Relaxed structures: Pna21 CdP2(010) on F-43m InSb(110)

3 cells of CdP2(010) on 5 of InSb(110), with [101] along [1-11]; the film is strained by +1.3% and −3.4% in the plane and +1.2% along its normal. The learned potential PET-MAD placed the film on the substrate, for up to three pairs of terminations. DFT then relaxed up to 6 Å on each side of the interface, with the rest of the substrate held and the rest of the film rigid, and the same atoms of each slab alone.

The interface (42 Cd, 50 In, 84 P and 50 Sb atoms), relaxed in r2SCAN+rVV10:
226
Lattice="-9.2313 6.5275 0 -4.6157 -13.055 0 0 0 56" pbc="T T F"
Sb -9.231 -7.957 6.638
Sb -4.616 -7.957 6.638
Sb -9.231 -1.43 6.638
Sb -4.616 -1.43 6.638
Sb -9.231 5.098 6.638
In -6.926 -9.321 7.455
In -11.542 -2.793 7.455
In -6.926 -2.793 7.455
In -2.311 -2.793 7.455
In -6.926 3.734 7.455
In -9.225 -6.583 9.139
In -4.609 -6.583 9.139
In -9.225 -0.055 9.139
In -4.609 -0.055 9.139
In -9.225 6.472 9.139
Sb -11.533 -4.945 9.233
Sb -6.917 -4.945 9.233
Sb -2.302 -4.945 9.233
Sb -6.917 1.583 9.233
Sb -2.302 1.583 9.233
In -6.923 -9.791 11.508
Sb -9.231 -8.159 11.508
Sb -4.616 -8.159 11.508
In -11.539 -3.264 11.508
In -6.923 -3.264 11.508
In -2.308 -3.264 11.508
Sb -9.231 -1.632 11.508
Sb -4.616 -1.632 11.508
In -6.923 3.264 11.508
Sb -9.231 4.896 11.508
In -9.231 -6.528 13.816
In -4.616 -6.528 13.816
Sb -11.539 -4.896 13.816
Sb -6.923 -4.896 13.816
Sb -2.308 -4.896 13.816
In -9.231 0 13.816
In -4.616 0 13.816
In 0 0 13.816
Sb -6.923 1.632 13.816
Sb -2.308 1.632 13.816
In -6.923 -9.791 16.123
Sb -9.231 -8.159 16.123
Sb -4.616 -8.159 16.123
In -11.539 -3.264 16.123
In -6.923 -3.264 16.123
In -2.308 -3.264 16.123
Sb -9.231 -1.632 16.123
Sb -4.616 -1.632 16.123
In -6.923 3.264 16.123
Sb -9.231 4.896 16.123
In -9.231 -6.528 18.431
In -4.616 -6.528 18.431
Sb -11.539 -4.896 18.431
Sb -6.923 -4.896 18.431
Sb -2.308 -4.896 18.431
In -9.231 0 18.431
In -4.616 0 18.431
In 0 0 18.431
Sb -6.923 1.632 18.431
Sb -2.308 1.632 18.431
In -6.923 -9.791 20.739
Sb -9.231 -8.159 20.739
Sb -4.616 -8.159 20.739
In -11.539 -3.264 20.739
In -6.923 -3.264 20.739
In -2.308 -3.264 20.739
Sb -9.231 -1.632 20.739
Sb -4.616 -1.632 20.739
In -6.923 3.264 20.739
Sb -9.231 4.896 20.739
In -9.231 -6.528 23.047
In -4.616 -6.528 23.047
Sb -11.539 -4.896 23.047
Sb -6.923 -4.896 23.047
Sb -2.308 -4.896 23.047
In -9.231 0 23.047
In -4.616 0 23.047
In 0 0 23.047
Sb -6.923 1.632 23.047
Sb -2.308 1.632 23.047
Sb -9.284 -8.357 25.218
In -11.366 -3.137 25.234
Sb -9.316 4.679 25.194
In -6.885 -9.797 25.3
Sb -4.554 -8.202 25.318
In -6.915 -3.173 25.329
In -2.446 -3.408 25.521
Sb -4.619 -1.529 25.478
Sb -9.167 -1.441 25.535
In -7.026 3.007 25.546
In -4.978 -12.75 26.876
In -9.116 -6.241 26.98
In -4.417 -6.179 27.219
Sb -11.621 -5.086 27.251
In -4.794 0.473 27.587
Sb -6.808 -4.795 27.721
Sb -7.041 -11.059 27.78
In -9.296 0.157 28.025
Sb -2.351 -4.612 28.153
Sb -7.102 1.985 28.157
Cd -10.78 -3.711 29.4
Cd -5.964 -2.66 29.45
Cd -0.923 0.274 29.832
P -9.631 -1.634 30.071
P -4.78 -0.465 30.066
P -4.642 -10.509 30.276
P -7.862 -2.489 31.109
P -2.851 -0.592 31.141
P -6.292 0.583 31.275
P -12.065 -4.466 31.426
P -6.425 -10.134 31.502
P -11.146 -0.98 31.529
Cd -2.286 -2.774 32.207
Cd -7.169 -4.634 32.304
Cd -11.611 -6.744 32.383
P -7.154 -1.026 32.523
P -2.522 1.048 32.541
P -9.294 -7.727 32.709
P -4.803 -5.508 32.716
P -11.739 -2.779 32.725
P -9.177 3.069 32.762
Cd -4.963 1.675 33.257
Cd -5.045 -9.128 33.444
Cd -9.5 -0.379 33.428
P -4.074 -3.67 33.733
P -8.762 -5.871 33.806
P -8.649 4.99 33.752
P -9.849 -9.077 34.332
P -5.329 -6.805 34.385
P -9.867 1.874 34.441
Cd -10.447 -4.11 34.599
Cd -5.819 -1.996 34.585
Cd -1.186 0.116 34.603
P -7.282 -6.369 35.311
P -2.635 -4.201 35.276
P -7.182 4.476 35.274
P -4.927 -10.715 35.53
P -9.508 -1.957 35.54
P -4.92 0.207 35.514
Cd -8.134 -8.577 36.246
Cd -3.519 -6.401 36.246
Cd -8.134 2.302 36.246
P -12.192 -4.65 36.424
P -7.577 -2.475 36.424
P -2.961 -0.299 36.424
P -6.324 -10.149 37.095
P -10.94 -1.446 37.095
P -6.324 0.73 37.095
Cd -11.807 -6.975 37.316
Cd -7.191 -4.8 37.316
Cd -2.576 -2.624 37.316
P -11.799 -3.251 38.009
P -7.184 -1.075 38.009
P -2.568 1.101 38.009
P -9.487 -7.6 38.264
P -4.871 -5.424 38.264
P -9.487 3.279 38.264
Cd -4.882 -9.15 38.963
Cd -9.497 -0.446 38.963
Cd -4.882 1.73 38.963
P -8.633 -5.797 39.188
P -4.017 -3.622 39.188
P -8.633 5.082 39.188
P -9.884 -9 39.848
P -5.268 -6.824 39.848
P -9.884 1.879 39.848
Cd -10.445 -4.224 40.024
Cd -5.83 -2.048 40.024
Cd -1.214 0.128 40.024
P -7.243 -6.384 40.728
P -2.628 -4.209 40.728
P -7.243 4.495 40.728
P -4.939 -10.737 41.016
P -9.555 -2.034 41.016
P -4.939 0.142 41.016
Cd -8.134 -8.577 41.712
Cd -3.519 -6.401 41.712
Cd -8.134 2.302 41.712
P -12.192 -4.65 41.89
P -7.577 -2.475 41.89
P -2.961 -0.299 41.89
P -6.324 -10.149 42.561
P -10.94 -1.446 42.561
P -6.324 0.73 42.561
Cd -11.807 -6.975 42.782
Cd -7.191 -4.8 42.782
Cd -2.576 -2.624 42.782
P -11.799 -3.251 43.475
P -7.184 -1.075 43.475
P -2.568 1.101 43.475
P -9.475 -7.556 43.696
P -4.859 -5.38 43.696
P -9.475 3.323 43.696
Cd -4.867 -9.149 44.411
Cd -9.483 -0.445 44.411
Cd -4.867 1.731 44.411
P -8.629 -5.767 44.676
P -4.014 -3.591 44.676
P -8.629 5.112 44.676
P -9.965 -8.991 45.239
P -5.35 -6.815 45.239
P -9.965 1.888 45.239
Cd -10.507 -4.274 45.562
Cd -5.891 -2.098 45.562
Cd -1.276 0.077 45.562
P -7.21 -6.171 46.281
P -2.594 -3.995 46.281
P -7.21 4.708 46.281
P -4.834 -10.755 46.423
P -9.449 -2.052 46.423
P -4.834 0.124 46.423
Cd -7.934 -8.579 46.691
Cd -3.318 -6.403 46.691
Cd -7.934 2.3 46.691
P -12.196 -4.841 47.46
P -7.58 -2.665 47.46
P -2.965 -0.489 47.46
P -6.379 -10.185 47.862
P -10.995 -1.482 47.862
P -6.379 0.694 47.862
P -11.499 -3.385 48.928
P -6.883 -1.209 48.928
P -2.267 0.967 48.928
Cd -4.611 -9.244 49.354
Cd -9.227 -0.541 49.354
Cd -4.611 1.635 49.354

The strained slab of Pna21 CdP2(010) alone (42 Cd and 84 P atoms), relaxed in r2SCAN+rVV10:
126
Lattice="-9.2313 6.5275 0 -4.6157 -13.055 0 0 0 33.6" pbc="T T F"
Cd -10.57 -3.803 6.957
Cd -5.954 -1.627 6.957
Cd -1.338 0.549 6.957
P -4.88 -10.345 7.381
P -9.496 -1.641 7.382
P -4.88 0.535 7.381
P -12.338 -4.707 8.421
P -7.722 -2.531 8.421
P -3.106 -0.356 8.421
P -6.475 -10.02 8.85
P -11.091 -1.317 8.85
P -6.475 0.859 8.85
Cd -11.657 -6.822 9.665
Cd -7.041 -4.646 9.665
Cd -2.425 -2.47 9.665
P -11.76 -3.202 9.899
P -7.145 -1.026 9.9
P -2.529 1.15 9.899
P -9.312 -7.679 10.077
P -4.696 -5.503 10.077
P -9.312 3.2 10.077
Cd -4.95 -9.154 10.748
Cd -9.566 -0.45 10.748
Cd -4.95 1.725 10.748
P -8.687 -5.84 11.157
P -4.071 -3.664 11.157
P -8.687 5.039 11.157
P -9.871 -9.01 11.711
P -5.255 -6.834 11.711
P -9.87 1.869 11.711
Cd -10.454 -4.18 11.956
Cd -5.838 -2.005 11.956
Cd -1.223 0.171 11.956
P -7.214 -6.399 12.648
P -2.598 -4.223 12.648
P -7.214 4.48 12.648
P -4.932 -10.691 12.882
P -9.547 -1.987 12.882
P -4.932 0.189 12.882
Cd -8.15 -8.585 13.6
Cd -3.535 -6.409 13.6
Cd -8.15 2.294 13.6
P -12.208 -4.659 13.778
P -7.593 -2.483 13.778
P -2.977 -0.307 13.778
P -6.34 -10.157 14.448
P -10.956 -1.454 14.448
P -6.34 0.722 14.448
Cd -11.823 -6.984 14.669
Cd -7.207 -4.808 14.669
Cd -2.592 -2.632 14.669
P -11.815 -3.259 15.362
P -7.199 -1.083 15.362
P -2.584 1.093 15.362
P -9.503 -7.608 15.617
P -4.887 -5.432 15.617
P -9.503 3.271 15.617
Cd -4.898 -9.158 16.317
Cd -9.513 -0.454 16.317
Cd -4.898 1.721 16.317
P -8.649 -5.806 16.541
P -4.033 -3.63 16.541
P -8.649 5.074 16.541
P -9.9 -9.008 17.201
P -5.284 -6.832 17.201
P -9.9 1.871 17.201
Cd -10.461 -4.232 17.377
Cd -5.846 -2.056 17.377
Cd -1.23 0.119 17.377
P -7.259 -6.393 18.081
P -2.644 -4.217 18.081
P -7.259 4.487 18.081
P -4.955 -10.746 18.369
P -9.571 -2.042 18.369
P -4.955 0.134 18.369
Cd -8.15 -8.585 19.066
Cd -3.535 -6.409 19.066
Cd -8.15 2.294 19.066
P -12.208 -4.659 19.244
P -7.593 -2.483 19.244
P -2.977 -0.307 19.244
P -6.34 -10.157 19.914
P -10.956 -1.454 19.914
P -6.34 0.722 19.914
Cd -11.823 -6.984 20.135
Cd -7.207 -4.808 20.135
Cd -2.592 -2.632 20.135
P -11.815 -3.259 20.828
P -7.199 -1.083 20.828
P -2.584 1.093 20.828
P -9.491 -7.564 21.049
P -4.875 -5.389 21.049
P -9.491 3.315 21.049
Cd -4.883 -9.157 21.764
Cd -9.499 -0.454 21.764
Cd -4.883 1.722 21.764
P -8.645 -5.775 22.029
P -4.03 -3.599 22.029
P -8.645 5.104 22.029
P -9.981 -8.999 22.592
P -5.366 -6.823 22.592
P -9.981 1.88 22.592
Cd -10.523 -4.282 22.916
Cd -5.907 -2.107 22.916
Cd -1.292 0.069 22.916
P -7.226 -6.179 23.635
P -2.61 -4.003 23.635
P -7.226 4.7 23.635
P -4.85 -10.763 23.776
P -9.465 -2.06 23.776
P -4.85 0.116 23.776
Cd -7.95 -8.587 24.044
Cd -3.334 -6.411 24.044
Cd -7.95 2.292 24.044
P -12.212 -4.849 24.814
P -7.596 -2.673 24.814
P -2.981 -0.497 24.814
P -6.395 -10.193 25.215
P -11.011 -1.49 25.215
P -6.395 0.686 25.215
P -11.515 -3.393 26.281
P -6.899 -1.217 26.281
P -2.283 0.959 26.281
Cd -4.627 -9.252 26.707
Cd -9.243 -0.549 26.707
Cd -4.627 1.627 26.707
